Relaxed point defects in InAs (P63mc)

Each is one defect in a periodic cell, named by the atoms that it adds and removes. Nearby atoms may have rearranged, and its site needn't be the most stable one. Unless it was free, the lattice is the bulk crystal's, which may come from another functional.

One interstitial Ca atom (As24CaIn24, charge +2), relaxed in r2SCAN+rVV10:
49
Lattice="8.5817 0 -7.0538 -4.2909 7.432 -7.0538 4.2909 7.432 7.0538" pbc="T T T"
Ca 4.321 7.452 -12.887
In 4.355 4.912 -10.553
As 4.322 4.924 -7.938
As 2.101 8.657 -7.946
As 6.436 8.707 -7.939
In 2.211 6.202 -7.06
In 6.392 6.239 -7.051
In 4.252 9.842 -7.055
In -0.035 9.906 -7.023
In 8.584 9.908 -7.009
As 4.302 2.537 -4.396
As 8.631 2.544 -4.441
As -2.065 6.21 -4.441
As 6.454 6.236 -4.427
As 2.214 6.254 -4.437
As 4.353 9.903 -4.431
As 8.64 9.891 -4.379
As 0.089 9.965 -4.392
As 6.452 13.634 -4.423
In 0.118 4.978 -3.575
In 8.606 5.041 -3.559
In 4.298 12.36 -3.567
In 2.205 1.273 -3.476
In 6.424 1.314 -3.506
In 4.333 5.008 -3.508
In -2.025 8.741 -3.499
In 2.217 8.707 -3.501
In 6.488 8.691 -3.493
In 0.053 12.42 -3.463
As 4.25 4.94 -0.877
As 8.404 4.861 -0.939
As 0.011 5.169 -0.95
As 6.456 8.635 -0.862
As 2.148 8.707 -0.869
As 4.468 12.271 -0.944
As 2.102 1.215 -0.827
As 10.766 8.643 -0.81
As 0 12.418 -0.808
In -0.009 2.764 -0.123
In 10.493 6.043 -0.083
In 2.384 13.473 -0.122
In 2.186 6.25 0.047
In 8.58 9.878 0.026
In 6.353 6.181 0.052
In 4.312 9.836 0.053
As 2.207 6.218 2.681
As 6.47 6.232 2.685
As 4.338 9.922 2.685
In 2.208 8.684 3.59

One interstitial Ca atom (As24CaIn24), relaxed in r2SCAN+rVV10:
49
Lattice="8.5817 0 -7.0538 -4.2909 7.432 -7.0538 4.2909 7.432 7.0538" pbc="T T T"
Ca 4.305 7.428 -9.617
As 4.274 4.949 -8.069
As 2.152 8.638 -8.075
As 6.437 8.653 -8.061
In 2.107 6.156 -7.055
In 4.279 9.898 -7.053
In 8.564 2.464 -7.017
In -2.157 6.187 -6.996
In 6.419 6.181 -7.022
In 6.391 13.596 -7.012
As 3.939 2.713 -4.559
As 8.619 9.426 -4.566
As 0.415 10.122 -4.588
As 8.626 2.396 -4.383
As 6.445 6.12 -4.398
As -2.234 6.219 -4.356
As 2.082 6.288 -4.428
As 4.423 9.992 -4.429
As 6.545 13.683 -4.397
In 6.092 1.466 -3.807
In -1.735 8.877 -3.772
In 8.554 11.909 -3.78
In 2.057 1.28 -3.489
In 8.619 4.891 -3.522
In -0.045 5.019 -3.504
In 4.22 5.077 -3.548
In 6.399 8.577 -3.513
In 2.326 8.72 -3.54
In 0.114 12.45 -3.485
In 4.374 12.472 -3.522
As 2.153 1.24 -0.855
As -0.02 4.942 -0.864
As 8.552 4.943 -0.882
As 4.267 4.996 -0.925
As 2.163 8.644 -0.922
As 6.374 8.654 -0.896
As 4.253 12.367 -0.878
As 10.69 8.656 -0.834
As -0.016 12.388 -0.848
In 4.342 2.51 -0.118
In 0.004 9.859 -0.09
In 8.497 9.927 -0.089
In 2.113 6.183 0.026
In 6.414 6.182 0.012
In 4.257 9.9 0.041
As 6.508 6.279 2.648
As 2.213 6.109 2.662
As 4.222 9.957 2.678
In 2.219 8.554 3.592

One interstitial Ca atom (As24CaIn24, charge +1, atomic moments summing to 0.6 μB), relaxed in r2SCAN+rVV10:
49
Lattice="8.5817 0 -7.0538 -4.2909 7.432 -7.0538 4.2909 7.432 7.0538" pbc="T T T"
Ca 4.29 7.422 -9.501
As 4.272 4.919 -8.027
As 2.119 8.649 -8.02
As 6.443 8.663 -8.013
In 2.079 6.137 -7.057
In 4.266 9.939 -7.06
In 8.566 2.448 -7.026
In 6.453 6.147 -7.049
In -2.162 6.181 -7.013
In 6.397 13.605 -7.027
As 4.054 2.646 -4.536
As 8.619 9.612 -4.53
As 0.273 10.068 -4.528
As 8.619 2.417 -4.379
As 6.466 6.144 -4.431
As -2.186 6.226 -4.363
As 2.111 6.261 -4.438
As 4.382 9.974 -4.443
As 6.511 13.679 -4.392
In 6.162 1.439 -3.709
In -1.824 8.843 -3.682
In 8.582 12.039 -3.712
In 4.262 5.059 -3.562
In 6.415 8.605 -3.553
In 2.28 8.709 -3.555
In 2.085 1.268 -3.51
In 8.629 4.922 -3.533
In -0.007 4.991 -3.519
In 4.344 12.449 -3.53
As 2.137 1.222 -0.875
As 0.001 4.917 -0.886
As 4.277 4.975 -0.937
As 8.556 4.963 -0.898
As 2.151 8.631 -0.933
As 6.379 8.65 -0.93
As 10.71 8.651 -0.871
As -0.021 12.397 -0.868
As 4.239 12.353 -0.892
In 4.279 2.508 -0.082
In 0.03 9.891 -0.085
In 8.52 9.866 -0.088
In 2.128 6.168 -0.001
In 6.408 6.187 -0.01
In 4.256 9.881 0.006
As 2.199 6.143 2.634
As 6.496 6.261 2.622
As 4.257 9.948 2.639
In 4.383 5.035 3.551
In 2.221 8.595 3.551
